Relaxed surfaces of CuNiO2 (C2/m)

Miller indices refer to the conventional cell with roughly a = 5.5 Å, b = 2.8 Å, c = 5.8 Å, beta = 120.2°. A slab's termination, or an adsorbate's site, needn't be the most stable one. Unless it was free, the lattice is the bulk crystal's, which may come from another functional.

A (10-1) slab (6 Cu, 6 Ni and 12 O atoms), relaxed in r2SCAN:
24
Lattice="2.821 0 0 0 5.5799 0 0 0 27.0444" pbc="T T F"
O 0 3.088 7.25
Cu 1.411 4.439 7.432
Ni 1.411 1.709 7.597
O 0 0.208 7.783
O 1.411 1.811 9.586
Ni 0 0.341 9.888
Cu 0 3.151 9.898
O 1.411 4.46 10.275
O 0 0.568 11.925
Cu 1.411 1.883 12.315
Ni 1.411 4.678 12.313
O 0 3.198 12.704
O 1.411 4.913 14.341
Cu 0 0.648 14.73
Ni 0 3.434 14.731
O 1.411 1.963 15.12
O 0 3.651 16.77
Cu 1.411 4.96 17.146
Ni 1.411 2.19 17.157
O 0 0.72 17.458
O 1.411 2.324 19.261
Ni 0 0.823 19.447
Cu 0 3.672 19.613
O 1.411 5.024 19.795
